Relaxed structures from a DFT study of an O vacancy in amorphous In-Ga-Zn oxide (In:Ga:Zn = 5:1:6)

They can include metastable forms and reference structures, such as a clean host or a free molecule. Learned potentials proposed many of the starting structures, and made any amorphous part.

A periodic cell (Ga6In30O89Zn36, charge +2), relaxed in r2SCAN:
161
Lattice="12.7649 0 0 0 12.7649 0 0 0 12.7649" pbc="T T T"
In 11.295 0.327 0.041
O 3.125 4.417 0.163
Zn 7.001 7.973 0.345
Ga 1.831 12.748 0.268
Zn 10.324 7.749 0.531
O 8.579 6.879 0.572
O 9.243 12.451 0.56
Zn 3.577 2.678 0.748
O 7.281 9.927 0.72
O 5.548 2.971 0.786
Zn 5.813 4.953 0.791
Zn 3.554 7.726 0.766
O 0.077 4.832 0.866
Zn 9.078 2.484 1
O 9.708 4.366 1.01
O 5.342 6.909 0.954
O 11.064 2.056 1.235
O 3.948 9.654 1.419
O 10.291 9.533 1.531
Ga 11.442 3.864 1.576
O 5.449 12.749 1.619
Zn 2.003 4.735 1.702
O 2.26 6.763 1.773
O 0.625 9.272 1.814
In 0.199 7.048 1.864
O 2.12 12.164 1.972
O 11.82 12.322 2.021
Zn 6.251 1.858 2.185
O 8.119 1.565 2.344
O 10.932 6.662 2.299
In 5.85 10.505 2.271
In 8.939 5.793 2.403
O 6.835 5.43 2.522
Zn 8.751 12.498 2.519
O 3.059 2.4 2.622
Ga 5.734 6.913 2.801
In 2.461 10.166 2.84
In 3.652 0.43 2.899
In 11.933 10.478 2.856
Zn 8.958 9.406 3.056
In 11.665 1.217 3.275
O 5.922 8.649 3.335
O 7.777 10.963 3.31
O 11.758 3.391 3.351
O 1.956 4.84 3.718
Zn 2.738 6.653 3.716
O 8.755 7.53 3.744
O 4.185 11.233 3.705
O 6.24 2.67 3.93
O 8.958 4.09 3.861
O 9.775 0.553 4.136
O 0.322 7.24 4.063
Zn 6.987 4.411 4.2
O 4.652 6.351 4.171
O 0.852 10.594 4.211
Zn 8.401 2.074 4.293
In 10.951 7.428 4.304
O 2.815 8.557 4.339
O 10.715 9.574 4.264
O 0.412 1.02 4.699
In 2.733 3.055 4.654
Ga 10.573 3.908 4.7
O 3.709 1.081 4.972
Zn 0.533 5.282 5.134
Zn 1.013 8.799 5.115
O 11.29 5.503 5.154
In 4.766 8.471 5.165
Zn 7.428 11.056 5.268
Zn 0.679 12.042 5.507
O 6.154 12.49 5.643
In 5.652 1.824 5.734
In 4.134 11.904 5.714
O 7.206 5.593 5.752
In 8.062 7.507 5.761
O 10.664 2.559 5.927
O 6.755 9.115 5.922
O 1.182 3.51 5.998
Zn 9.943 12.693 5.95
O 4.368 3.589 6.076
Zn 5.211 5.371 6.063
Zn 12.571 2.118 6.162
O 7.7 2.404 6.24
O 10.056 7.764 6.33
O 8.992 10.944 6.394
O 11.713 11.898 6.413
In 10.851 9.858 6.456
O 4.338 10.065 6.625
O 12.726 8.94 6.681
O 4.715 7.088 6.758
O 2.196 11.903 6.858
Zn 11.059 6.13 7.04
Zn 7.86 4.274 7.242
O 0.305 5.76 7.194
O 9.711 4.882 7.667
Zn 10.313 2.958 7.832
Zn 0.347 7.535 7.922
In 6.159 9.713 7.884
O 9.576 0.265 7.995
In 7.671 1.211 8.014
O 5.543 1.459 8.052
In 1.099 3.975 8.111
O 6.107 4.595 8.095
O 12.222 2.509 8.209
In 2.972 10.15 8.24
Ga 2.196 0.322 8.348
In 4.367 3.226 8.299
Zn 11.521 12.38 8.29
O 2.471 2.104 8.394
In 3.662 6.887 8.439
O 6.725 11.754 8.509
O 2.956 4.876 8.615
O 2.062 8.259 8.571
O 8.011 9.102 8.617
O 10.793 10.481 8.67
In 8.756 11.093 8.696
O 8.65 2.799 8.995
O 11.45 7.053 9.114
O 4.601 9.018 9.073
O 3.417 11.985 9.226
O 0.485 12.744 9.219
Zn 9.977 5.698 9.407
Zn 5.248 12.673 9.436
In 6.338 5.37 9.991
In 11.159 8.908 9.95
O 8.267 6.212 10.141
Zn 8.183 8.126 10.243
In 0.022 1.884 10.272
O 4.525 6.362 10.294
O 4.771 3.56 10.405
O 0.864 3.768 10.401
O 0.337 9.46 10.482
Zn 9.7 2.799 10.645
Zn 1.68 8.064 10.563
Zn 0.397 11.511 10.689
Zn 4.781 8.231 10.849
O 10.896 1.319 10.905
In 2.963 4.752 10.871
O 1.481 6.248 10.906
O 8.311 11.328 10.9
O 10.546 4.689 11.03
O 6.092 0.714 11.2
O 6.583 8.492 11.281
O 9.712 8.718 11.414
In 12.51 5.383 11.53
In 6.306 2.758 11.598
Zn 6.677 10.424 11.582
Zn 8.184 0.308 11.703
O 4.938 11.184 11.734
O 3.123 8.48 11.78
O 6.935 4.759 11.934
O 11.512 11.088 11.946
O 8.333 2.204 11.961
O 0.51 0.814 12.111
Zn 8.852 5.363 12.052
O 1.658 11.084 12.178
Zn 3.401 10.291 12.384
Ga 4.98 0.041 12.556
O 3.38 0.942 12.621
O 12.18 7.506 12.619
In 0.082 9.585 12.621
In 9.408 10.479 12.613

A periodic cell (Ga6In30O89Zn36, charge +2), relaxed in HSE06:
161
Lattice="12.7649 0 0 0 12.7649 0 0 0 12.7649" pbc="T T T"
In 11.3 0.331 0.046
O 3.052 4.378 0.142
Zn 7.007 7.987 0.345
Ga 1.837 12.739 0.273
Zn 10.331 7.765 0.525
O 9.248 12.452 0.547
O 8.586 6.885 0.565
O 7.267 9.936 0.729
Zn 3.58 2.681 0.768
O 5.548 2.991 0.796
Zn 5.869 4.965 0.804
Zn 3.554 7.724 0.781
O 0.054 4.826 0.865
Zn 9.078 2.479 0.976
O 9.7 4.367 1.012
O 5.349 6.912 0.969
O 11.06 2.054 1.228
O 3.935 9.651 1.439
O 10.287 9.553 1.51
Ga 11.426 3.858 1.573
O 5.431 12.755 1.639
Zn 1.972 4.743 1.701
O 2.24 6.759 1.767
O 0.616 9.297 1.808
In 0.194 7.082 1.862
O 2.122 12.171 1.98
O 11.792 12.33 2.035
Zn 6.241 1.86 2.193
O 8.112 1.57 2.318
O 10.932 6.67 2.293
In 5.84 10.496 2.276
In 8.949 5.807 2.391
O 6.852 5.454 2.532
Zn 8.732 12.505 2.51
O 3.101 2.398 2.653
Ga 5.738 6.926 2.81
In 2.458 10.177 2.847
In 3.643 0.424 2.918
In 11.939 10.491 2.851
Zn 8.968 9.423 3.04
In 11.636 1.218 3.281
O 11.74 3.381 3.341
O 5.903 8.657 3.349
O 7.763 10.966 3.309
O 1.97 4.835 3.73
Zn 2.738 6.655 3.704
O 8.758 7.54 3.724
O 4.173 11.239 3.71
O 6.275 2.664 3.947
O 8.968 4.119 3.863
O 0.312 7.255 4.035
O 9.753 0.577 4.146
Zn 6.999 4.425 4.2
O 4.652 6.354 4.163
O 10.727 9.578 4.243
O 0.848 10.603 4.2
Zn 8.4 2.1 4.267
In 10.955 7.437 4.285
O 2.809 8.561 4.327
O 0.363 0.999 4.698
In 2.783 3.069 4.665
Ga 10.584 3.935 4.691
O 3.73 1.079 4.983
Zn 0.551 5.274 5.146
O 11.313 5.521 5.143
Zn 0.996 8.806 5.09
In 4.739 8.452 5.169
Zn 7.398 11.043 5.27
Zn 0.66 12.034 5.516
In 5.679 1.807 5.738
O 7.192 5.625 5.748
In 8.067 7.52 5.726
In 4.131 11.893 5.718
O 6.136 12.487 5.654
O 10.687 2.608 5.93
O 6.726 9.073 5.927
Zn 9.92 12.657 5.943
O 1.227 3.496 6
Zn 12.584 2.138 6.143
O 4.405 3.566 6.094
Zn 5.21 5.373 6.094
O 7.701 2.45 6.243
O 10.046 7.776 6.282
In 10.838 9.846 6.445
O 8.979 10.913 6.372
O 11.686 11.882 6.421
O 4.322 10.049 6.615
O 4.625 7.067 6.749
O 12.703 8.928 6.657
O 2.2 11.902 6.851
Zn 11.073 6.171 7.025
Zn 7.874 4.335 7.221
O 0.332 5.753 7.194
O 9.716 4.943 7.657
Zn 10.38 3.056 7.821
Zn 0.358 7.54 7.91
In 6.146 9.627 7.89
O 9.503 0.223 8
In 7.739 1.334 8.029
O 5.633 1.459 8.097
In 1.13 3.967 8.103
O 6.125 4.587 8.114
O 12.261 2.536 8.213
In 2.996 10.131 8.238
Ga 2.199 0.301 8.347
In 4.396 3.202 8.314
Zn 11.493 12.339 8.299
O 2.515 2.075 8.397
In 3.633 6.873 8.458
O 6.644 11.595 8.537
O 2.974 4.848 8.623
O 2.055 8.267 8.587
O 8.02 9.053 8.594
O 10.745 10.475 8.661
In 8.695 11.066 8.667
O 8.751 2.853 8.996
O 11.42 7.101 9.05
O 4.585 8.952 9.056
O 3.416 11.955 9.213
O 0.478 12.741 9.214
Zn 9.979 5.73 9.413
Zn 5.269 12.642 9.42
In 11.158 8.925 9.933
In 6.337 5.358 10.001
O 8.258 6.205 10.154
Zn 8.182 8.126 10.248
In 0.038 1.874 10.266
O 4.524 6.335 10.29
O 4.783 3.549 10.411
O 0.883 3.741 10.409
O 0.319 9.462 10.499
Zn 1.665 8.06 10.585
Zn 9.735 2.816 10.674
Zn 0.405 11.53 10.715
Zn 4.781 8.201 10.847
O 10.927 1.337 10.92
In 2.959 4.73 10.867
O 1.468 6.226 10.866
O 8.306 11.322 10.895
O 10.578 4.722 11.031
O 6.091 0.709 11.235
O 6.579 8.496 11.28
O 9.728 8.733 11.402
In 12.542 5.341 11.546
In 6.295 2.75 11.619
Zn 6.668 10.428 11.583
Zn 8.172 0.304 11.707
O 3.129 8.461 11.785
O 4.928 11.18 11.766
O 8.327 2.208 11.937
O 6.938 4.744 11.928
Zn 8.853 5.376 12.045
O 11.511 11.103 11.958
O 0.514 0.782 12.1
O 1.657 11.073 12.196
Zn 3.396 10.27 12.395
Ga 4.97 0.036 12.575
O 3.377 0.94 12.64
O 12.2 7.524 12.634
In 0.059 9.599 12.625
In 9.413 10.491 12.593

A periodic cell (Ga6In30O89Zn36), relaxed in r2SCAN:
161
Lattice="12.7649 0 0 0 12.7649 0 0 0 12.7649" pbc="T T T"
Zn 3.203 6.72 0.128
O 2.982 4.384 0.245
Zn 7.181 8.358 0.314
Ga 1.881 12.75 0.325
O 7.305 10.408 0.389
O 8.537 6.938 0.539
Zn 10.27 7.845 0.503
O 9.284 12.607 0.504
O 5.599 2.986 0.713
Zn 5.885 4.93 0.683
O 5.101 6.694 0.706
Zn 3.635 2.69 0.816
Zn 9.043 2.422 0.905
O 12.751 4.868 0.9
O 9.603 4.371 1.011
O 11.038 2.06 1.173
Ga 11.341 3.87 1.518
O 10.075 9.553 1.622
O 4.078 9.774 1.624
O 5.451 0.067 1.671
O 2.126 6.689 1.728
Zn 1.841 4.644 1.813
O 0.569 9.297 1.834
In 0.12 7.108 1.851
O 11.781 12.319 1.993
In 5.938 10.653 2.081
O 2.127 12.203 2.053
Zn 6.251 1.98 2.21
O 10.851 6.724 2.286
O 6.732 8.593 2.284
O 8.111 1.62 2.355
In 8.874 5.849 2.389
Ga 5.74 7.063 2.405
O 6.794 5.473 2.476
Zn 8.742 12.537 2.472
O 3.123 2.413 2.688
In 11.831 10.476 2.838
Zn 8.596 9.204 2.945
In 2.502 10.222 2.921
In 3.694 0.405 2.99
In 11.598 1.236 3.208
O 11.695 3.408 3.291
O 7.723 11.018 3.294
Zn 2.804 6.722 3.568
O 2.068 4.871 3.798
O 8.906 4.198 3.923
O 4.748 6.812 3.872
O 4.182 11.258 3.918
O 6.293 2.795 3.988
O 8.752 7.48 3.991
O 0.279 7.252 4.072
O 9.732 0.591 4.154
O 0.803 10.618 4.197
Zn 8.403 2.187 4.288
Zn 6.941 4.636 4.267
In 10.893 7.443 4.299
O 2.738 8.58 4.357
O 10.88 9.554 4.394
O 0.342 1.084 4.637
In 2.807 3.039 4.719
Ga 10.568 3.967 4.651
O 3.802 1.097 5.002
Zn 0.903 8.817 5.037
Zn 0.614 5.326 5.122
O 11.362 5.514 5.115
Zn 7.377 11.048 5.234
In 4.562 8.298 5.346
Zn 0.616 12.116 5.417
In 5.746 1.777 5.73
O 6.543 9.006 5.816
O 10.644 2.647 5.899
In 4.167 11.902 5.942
O 6.19 12.445 5.885
O 1.223 3.502 6.019
O 7.159 5.677 5.955
Zn 9.913 12.698 5.964
Zn 12.548 2.134 6.138
In 8.152 7.617 6.104
O 4.414 3.403 6.293
O 7.686 2.451 6.359
O 10.26 7.828 6.425
O 8.942 10.891 6.352
O 11.702 11.908 6.429
Zn 5.308 5.17 6.517
O 4.07 6.625 6.508
In 10.946 9.9 6.5
O 2.143 11.971 6.71
O 4.134 9.869 6.846
O 0.364 9.143 6.909
Zn 11.157 6.136 6.978
O 0.332 5.81 7.195
Zn 7.907 4.287 7.346
O 9.727 5.093 7.645
In 2.186 9.991 7.745
Zn 10.414 3.157 7.779
In 5.993 9.361 7.92
O 9.604 0.203 7.965
O 4.329 0.69 7.992
O 12.214 2.551 8.146
In 1.01 3.978 8.115
Zn 0.364 7.512 8.088
O 8.072 8.845 8.24
In 7.863 1.403 8.283
O 6.081 4.415 8.265
Ga 2.417 0.195 8.361
In 4.149 2.864 8.414
Zn 11.472 12.355 8.39
In 3.646 6.6 8.511
In 8.637 11.027 8.546
O 10.723 10.392 8.622
O 2.901 4.653 8.674
O 2.175 8.057 8.693
O 2.122 1.974 8.787
O 5.43 7.656 8.927
O 8.908 3.047 8.992
O 6.444 11.043 9.016
Zn 5.764 0.09 9.193
O 2.744 11.321 9.249
O 0.402 12.642 9.233
Zn 10.059 5.823 9.418
O 11.629 7.114 9.363
In 6.352 5.654 9.908
O 8.321 6.308 10.109
Zn 8.182 8.227 10.099
In 11.207 9.043 10.103
In 0.22 1.789 10.192
O 0.743 3.858 10.417
Zn 1.189 11.324 10.423
O 4.496 3.086 10.465
O 0.45 9.444 10.504
O 4.362 6.018 10.564
Zn 1.751 8.011 10.621
Zn 9.876 2.916 10.697
O 8.484 11.421 10.705
O 11.03 1.409 10.867
In 2.847 4.446 10.903
Zn 4.897 7.938 10.93
O 10.55 4.823 11.073
O 6.63 8.604 11.236
Zn 6.614 10.627 11.165
O 6.184 0.659 11.272
O 1.648 6.245 11.337
O 9.628 8.769 11.385
In 6.307 2.753 11.469
Zn 8.246 0.355 11.589
In 12.498 5.502 11.564
O 8.373 2.271 11.839
O 6.919 4.748 11.755
O 3.256 8.395 11.76
O 4.862 11.175 11.803
Zn 8.803 5.432 12.014
O 11.412 11.001 12.017
O 0.601 0.885 12.189
O 1.784 11.053 12.279
Ga 4.989 0.037 12.563
O 12.125 7.604 12.607
In 0.137 9.706 12.629
Zn 3.521 10.088 12.581
In 9.366 10.592 12.584
In 11.373 0.328 12.703
O 3.412 0.965 12.687

A periodic cell (Ga6In30O89Zn36), relaxed in HSE06:
161
Lattice="12.7649 0 0 0 12.7649 0 0 0 12.7649" pbc="T T T"
Zn 3.19 6.697 0.133
O 2.964 4.368 0.234
Zn 7.217 8.357 0.301
Ga 1.885 12.731 0.314
O 7.36 10.404 0.38
O 8.569 6.938 0.526
Zn 10.298 7.849 0.49
O 9.294 12.612 0.492
O 5.591 2.983 0.706
Zn 5.895 4.927 0.679
O 5.079 6.671 0.723
Zn 3.629 2.682 0.821
Zn 9.051 2.416 0.894
O 12.757 4.821 0.925
O 9.617 4.366 1.012
O 11.038 2.054 1.21
Ga 11.337 3.858 1.553
O 10.091 9.557 1.6
O 5.427 0.068 1.69
O 2.113 6.667 1.735
O 4.083 9.81 1.657
Zn 1.845 4.63 1.834
O 0.555 9.302 1.82
In 0.128 7.127 1.862
In 5.962 10.658 2.003
O 2.129 12.207 2.044
O 11.727 12.324 2.038
Zn 6.244 1.965 2.202
O 6.726 8.597 2.247
O 8.104 1.619 2.337
O 10.871 6.704 2.287
In 8.89 5.849 2.364
Ga 5.741 7.068 2.398
O 6.812 5.491 2.46
Zn 8.756 12.546 2.458
O 3.122 2.419 2.7
In 11.843 10.475 2.83
Zn 8.591 9.218 2.885
In 3.668 0.411 3.01
In 2.517 10.246 2.951
In 11.58 1.237 3.243
O 11.691 3.404 3.318
O 7.704 11.024 3.268
Zn 2.816 6.729 3.565
O 2.087 4.874 3.825
O 8.924 4.206 3.911
O 4.759 6.844 3.871
O 8.761 7.485 3.923
O 6.298 2.79 3.982
O 4.107 11.303 3.97
O 0.276 7.255 4.065
O 9.71 0.61 4.165
Zn 6.953 4.627 4.231
O 0.803 10.623 4.177
Zn 8.403 2.2 4.265
In 10.897 7.439 4.28
O 2.743 8.584 4.365
O 10.917 9.539 4.386
O 0.314 1.065 4.654
In 2.828 3.054 4.732
Ga 10.572 3.989 4.67
O 3.81 1.133 5.007
Zn 0.894 8.828 5.019
Zn 0.617 5.329 5.143
O 11.356 5.537 5.136
Zn 7.378 11.112 5.205
In 4.546 8.29 5.372
Zn 0.604 12.096 5.425
In 5.758 1.792 5.724
O 6.532 8.949 5.846
O 10.661 2.662 5.902
O 7.157 5.669 5.912
O 6.168 12.468 5.878
O 1.254 3.489 6.034
In 8.123 7.578 5.979
In 4.151 11.936 5.969
Zn 9.905 12.707 5.975
Zn 12.562 2.153 6.139
O 4.434 3.394 6.327
O 8.918 10.909 6.338
O 7.684 2.46 6.36
O 10.185 7.842 6.373
O 11.679 11.884 6.418
Zn 5.324 5.17 6.547
O 4.078 6.619 6.53
In 10.888 9.901 6.476
O 2.134 11.966 6.722
O 0.396 9.153 6.897
O 4.151 9.878 6.854
Zn 11.138 6.193 7.003
O 0.339 5.792 7.188
Zn 7.922 4.298 7.339
O 9.733 5.088 7.644
In 2.209 9.977 7.737
Zn 10.435 3.171 7.777
In 6.018 9.352 7.932
O 9.584 0.196 7.976
O 4.294 0.664 7.993
Zn 0.412 7.509 8.034
In 1.016 3.981 8.119
O 12.232 2.571 8.162
In 7.867 1.428 8.284
O 6.131 4.465 8.271
O 8.081 8.922 8.313
Ga 2.389 0.172 8.376
In 4.109 2.826 8.412
Zn 11.468 12.327 8.374
In 3.655 6.591 8.524
O 10.715 10.392 8.592
In 8.623 11.04 8.554
O 2.901 4.644 8.679
O 2.192 8.049 8.704
O 2.116 1.952 8.8
O 5.421 7.668 8.94
O 8.936 3.037 8.993
O 6.418 11.047 9.023
Zn 5.773 0.098 9.153
O 11.553 7.154 9.166
O 0.384 12.643 9.242
O 2.7 11.296 9.254
Zn 10.046 5.811 9.424
In 6.361 5.664 9.918
In 11.195 9.008 10.018
O 8.321 6.321 10.131
Zn 8.183 8.241 10.129
In 0.221 1.78 10.203
O 4.512 3.089 10.436
O 0.771 3.827 10.438
Zn 1.146 11.299 10.425
O 0.406 9.412 10.511
O 4.369 6.011 10.556
Zn 1.741 7.998 10.628
Zn 9.878 2.909 10.701
O 8.483 11.426 10.701
O 11.055 1.437 10.913
In 2.864 4.436 10.898
Zn 4.885 7.939 10.934
O 10.585 4.837 11.072
Zn 6.615 10.629 11.159
O 6.177 0.66 11.303
O 1.635 6.218 11.315
O 6.617 8.605 11.251
O 9.68 8.789 11.372
In 6.3 2.748 11.47
Zn 8.229 0.353 11.603
In 12.538 5.407 11.629
O 6.917 4.737 11.746
O 8.363 2.277 11.833
O 3.242 8.379 11.775
O 4.891 11.151 11.894
Zn 8.809 5.428 12.007
O 11.439 11.043 12.056
O 0.605 0.877 12.199
O 1.767 11.031 12.278
Ga 4.98 0.043 12.579
O 12.153 7.577 12.62
In 0.108 9.69 12.622
Zn 3.501 10.071 12.604
In 9.403 10.609 12.556
In 11.387 0.345 12.734
O 3.404 0.959 12.681

A periodic cell (Ga6In30O89Zn36), relaxed in r2SCAN:
161
Lattice="12.7649 0 0 0 12.7649 0 0 0 12.7649" pbc="T T T"
O 3.161 4.397 0.195
Zn 5.184 5.037 0.155
Ga 1.84 0.007 0.314
Zn 7.067 8.235 0.277
O 7.234 10.276 0.342
O 8.514 6.909 0.53
Zn 10.239 7.826 0.471
O 9.204 12.608 0.516
O 5.533 3.08 0.639
Zn 3.606 2.603 0.736
O 5.242 6.861 0.722
Zn 3.497 7.742 0.728
O 0.039 4.867 0.848
Zn 9.03 2.424 0.915
O 9.651 4.358 0.983
O 11.013 2.044 1.167
O 3.93 9.616 1.424
Ga 11.391 3.855 1.487
O 5.432 12.569 1.526
O 10.057 9.533 1.596
Zn 1.958 4.756 1.682
O 2.178 6.774 1.697
In 0.127 7.105 1.8
O 0.558 9.303 1.781
O 2.202 12.2 2.014
O 11.834 12.309 1.951
In 5.88 10.53 2.064
Zn 6.347 2.8 2.273
O 10.865 6.707 2.262
O 6.721 8.546 2.347
O 7.974 1.745 2.36
In 8.912 5.797 2.363
Zn 8.534 12.62 2.444
Ga 5.904 6.901 2.47
O 3.248 2.377 2.638
O 6.877 5.346 2.581
In 11.801 10.468 2.798
In 3.859 0.374 2.865
Zn 8.583 9.178 2.925
In 2.464 10.219 2.85
In 11.574 1.212 3.181
O 7.696 11.001 3.243
O 11.74 3.391 3.258
Zn 2.775 6.69 3.604
O 2.085 4.833 3.7
O 4.737 6.765 3.822
O 4.267 11.137 3.765
O 8.967 4.191 3.955
O 0.311 7.227 4.018
O 8.767 7.455 3.998
O 9.68 0.591 4.092
O 6.304 2.971 4.138
O 0.803 10.608 4.151
Zn 8.406 2.204 4.323
In 10.91 7.41 4.279
O 2.754 8.581 4.304
Zn 7.084 4.748 4.444
O 10.909 9.522 4.363
O 0.343 1.067 4.589
In 2.82 2.983 4.646
Ga 10.636 3.943 4.638
O 3.859 1.017 4.901
Zn 0.909 8.803 4.987
Zn 0.649 5.28 5.081
O 11.415 5.495 5.107
Zn 7.387 11.014 5.18
In 4.585 8.255 5.288
Zn 0.627 12.106 5.371
In 5.739 1.748 5.747
O 6.546 8.996 5.773
In 4.19 11.82 5.799
O 6.191 12.408 5.831
O 10.663 2.594 5.856
Zn 9.899 12.674 5.902
O 1.242 3.478 5.958
Zn 12.571 2.097 6.11
O 7.169 5.74 6.098
In 8.195 7.654 6.136
O 4.368 3.344 6.279
O 8.948 10.853 6.306
O 7.695 2.409 6.371
O 4.032 6.579 6.438
O 10.309 7.815 6.406
O 11.701 11.902 6.374
Zn 5.267 5.113 6.501
In 10.971 9.888 6.464
O 2.191 11.964 6.635
O 4.131 9.841 6.774
O 0.373 9.13 6.859
Zn 11.2 6.123 6.975
O 0.382 5.792 7.18
Zn 7.921 4.252 7.384
O 9.765 5.048 7.599
Zn 10.42 3.116 7.738
In 2.188 9.991 7.679
O 9.596 0.182 7.908
In 5.986 9.34 7.863
O 4.382 0.699 7.99
O 12.22 2.519 8.103
In 1.02 3.936 8.08
Zn 0.379 7.5 8.075
O 6.049 4.339 8.235
O 8.068 8.801 8.193
Ga 2.494 0.191 8.288
In 7.863 1.367 8.285
Zn 11.448 12.356 8.34
In 4.153 2.854 8.432
In 3.575 6.592 8.438
In 8.633 11.012 8.504
O 2.897 4.638 8.639
O 10.709 10.383 8.581
O 2.125 1.945 8.713
O 2.175 8.095 8.673
O 5.387 7.62 8.83
O 6.466 11.01 8.95
O 8.908 3.031 8.961
Zn 5.763 0.043 9.218
O 2.712 11.319 9.197
O 0.348 12.634 9.203
O 11.571 7.114 9.263
Zn 10.034 5.793 9.371
In 6.319 5.678 9.797
O 8.297 6.278 10.049
In 11.164 9.015 10.05
Zn 8.173 8.198 10.069
In 0.197 1.75 10.175
Zn 1.13 11.309 10.342
O 0.727 3.779 10.403
O 4.454 3.107 10.488
O 4.352 6.023 10.533
O 0.399 9.44 10.476
Zn 1.717 8.013 10.623
Zn 9.864 2.913 10.681
O 8.458 11.416 10.691
Zn 4.826 7.93 10.828
O 10.99 1.387 10.851
In 2.79 4.525 10.87
O 10.49 4.82 11.046
O 1.486 6.21 11.014
Zn 6.628 10.552 11.117
O 6.2 0.69 11.226
O 6.582 8.536 11.158
In 6.31 2.778 11.441
O 9.6 8.755 11.355
In 12.435 5.468 11.499
Zn 8.237 0.37 11.569
O 4.858 11.22 11.551
O 6.781 4.813 11.682
O 3.233 8.495 11.691
O 8.363 2.304 11.838
Zn 8.696 5.421 11.985
O 11.338 11.013 12.009
O 0.561 0.94 12.218
O 1.69 11.1 12.22
Zn 3.461 10.284 12.351
Ga 5.013 0.004 12.484
O 3.407 0.909 12.611
O 12.101 7.6 12.579
In 0.063 9.716 12.589
In 9.298 10.575 12.587
In 11.331 0.319 12.692

A periodic cell (Ga6In30O89Zn36), relaxed in HSE06:
161
Lattice="12.7649 0 0 0 12.7649 0 0 0 12.7649" pbc="T T T"
O 3.15 4.39 0.188
Zn 5.183 5.028 0.171
Zn 7.08 8.244 0.278
O 7.259 10.285 0.346
Ga 1.839 12.761 0.303
O 8.531 6.917 0.525
Zn 10.254 7.838 0.466
O 9.208 12.607 0.507
O 5.528 3.073 0.646
Zn 3.599 2.602 0.745
O 5.227 6.848 0.741
Zn 3.497 7.745 0.739
Zn 9.033 2.424 0.91
O 0.033 4.838 0.854
O 9.655 4.36 0.991
O 11.008 2.042 1.193
O 3.927 9.623 1.433
Ga 11.383 3.847 1.508
O 5.408 12.571 1.536
O 10.06 9.543 1.586
Zn 1.949 4.766 1.684
O 2.159 6.777 1.695
In 0.123 7.138 1.807
O 0.551 9.322 1.77
In 5.882 10.542 2.042
O 2.205 12.196 2.002
O 11.798 12.317 1.982
Zn 6.337 2.741 2.274
O 10.872 6.7 2.267
O 6.708 8.562 2.327
O 7.98 1.737 2.356
In 8.92 5.809 2.352
Zn 8.546 12.617 2.438
Ga 5.903 6.918 2.477
O 6.897 5.387 2.588
O 3.253 2.373 2.651
In 11.815 10.475 2.795
In 3.836 0.372 2.873
Zn 8.572 9.188 2.892
In 2.474 10.228 2.854
In 11.558 1.214 3.203
O 7.68 11.006 3.238
O 11.738 3.388 3.27
Zn 2.773 6.702 3.596
O 2.102 4.837 3.712
O 4.734 6.791 3.823
O 4.25 11.154 3.768
O 8.982 4.196 3.944
O 0.307 7.235 4.004
O 8.774 7.477 3.979
O 9.675 0.599 4.107
O 6.303 2.965 4.136
O 0.819 10.621 4.132
Zn 8.415 2.212 4.319
In 10.908 7.412 4.27
O 2.757 8.591 4.308
Zn 7.101 4.74 4.425
O 10.971 9.511 4.365
O 0.307 1.047 4.603
Ga 10.642 3.965 4.643
In 2.853 2.999 4.652
O 3.869 1.029 4.899
Zn 0.897 8.819 4.965
Zn 0.654 5.276 5.092
O 11.418 5.514 5.113
Zn 7.377 11.029 5.175
In 4.568 8.247 5.305
Zn 0.622 12.093 5.38
In 5.747 1.75 5.743
O 6.529 8.971 5.784
In 4.186 11.824 5.787
O 6.173 12.415 5.824
O 10.678 2.621 5.857
Zn 9.9 12.652 5.906
O 1.275 3.466 5.955
Zn 12.581 2.119 6.105
O 7.179 5.742 6.079
In 8.183 7.654 6.104
O 4.389 3.338 6.292
O 8.939 10.842 6.295
O 7.691 2.411 6.369
O 10.279 7.826 6.375
O 11.694 11.872 6.377
Zn 5.286 5.117 6.521
O 4.049 6.581 6.461
In 10.953 9.877 6.456
O 2.208 11.964 6.633
O 4.137 9.846 6.773
O 0.402 9.135 6.851
Zn 11.192 6.152 6.986
O 0.392 5.772 7.173
Zn 7.931 4.26 7.383
O 9.77 5.055 7.608
Zn 10.443 3.14 7.734
In 2.204 9.985 7.672
O 9.579 0.157 7.911
In 5.99 9.327 7.863
O 4.384 0.702 8.003
Zn 0.415 7.491 8.04
O 12.239 2.547 8.113
In 1.043 3.927 8.073
O 6.07 4.361 8.244
O 8.062 8.802 8.194
Ga 2.516 0.186 8.281
In 7.879 1.38 8.28
Zn 11.435 12.324 8.338
In 4.146 2.843 8.433
In 3.58 6.589 8.449
In 8.621 11.003 8.499
O 2.903 4.634 8.64
O 10.69 10.365 8.566
O 2.132 1.933 8.699
O 2.189 8.093 8.678
O 5.377 7.631 8.843
O 6.466 10.999 8.931
O 8.933 3.022 8.953
O 11.533 7.138 9.143
Zn 5.798 0.049 9.193
O 2.676 11.315 9.186
O 0.314 12.64 9.224
Zn 10.026 5.794 9.383
In 6.312 5.669 9.812
In 11.162 8.985 10.004
O 8.284 6.274 10.065
Zn 8.161 8.197 10.073
In 0.188 1.741 10.184
Zn 1.1 11.3 10.337
O 0.759 3.74 10.431
O 4.466 3.118 10.472
O 4.347 6.023 10.522
O 0.371 9.424 10.484
Zn 1.702 7.997 10.628
Zn 9.853 2.911 10.684
O 8.449 11.411 10.685
Zn 4.82 7.933 10.829
O 11.002 1.414 10.891
In 2.8 4.522 10.866
O 10.513 4.828 11.048
O 1.454 6.183 10.968
Zn 6.627 10.556 11.127
O 6.577 8.54 11.169
O 6.192 0.69 11.252
O 9.625 8.768 11.331
In 6.297 2.77 11.452
In 12.465 5.379 11.534
Zn 8.221 0.366 11.579
O 4.859 11.206 11.588
O 6.769 4.799 11.682
O 3.22 8.48 11.697
O 8.347 2.31 11.838
Zn 8.686 5.426 11.986
O 11.345 11.04 12.042
O 0.557 0.932 12.229
O 1.677 11.092 12.213
Zn 3.442 10.27 12.35
Ga 5 0.002 12.492
O 3.4 0.907 12.613
O 12.118 7.606 12.598
In 0.041 9.717 12.583
In 9.313 10.585 12.568
In 11.335 0.331 12.714
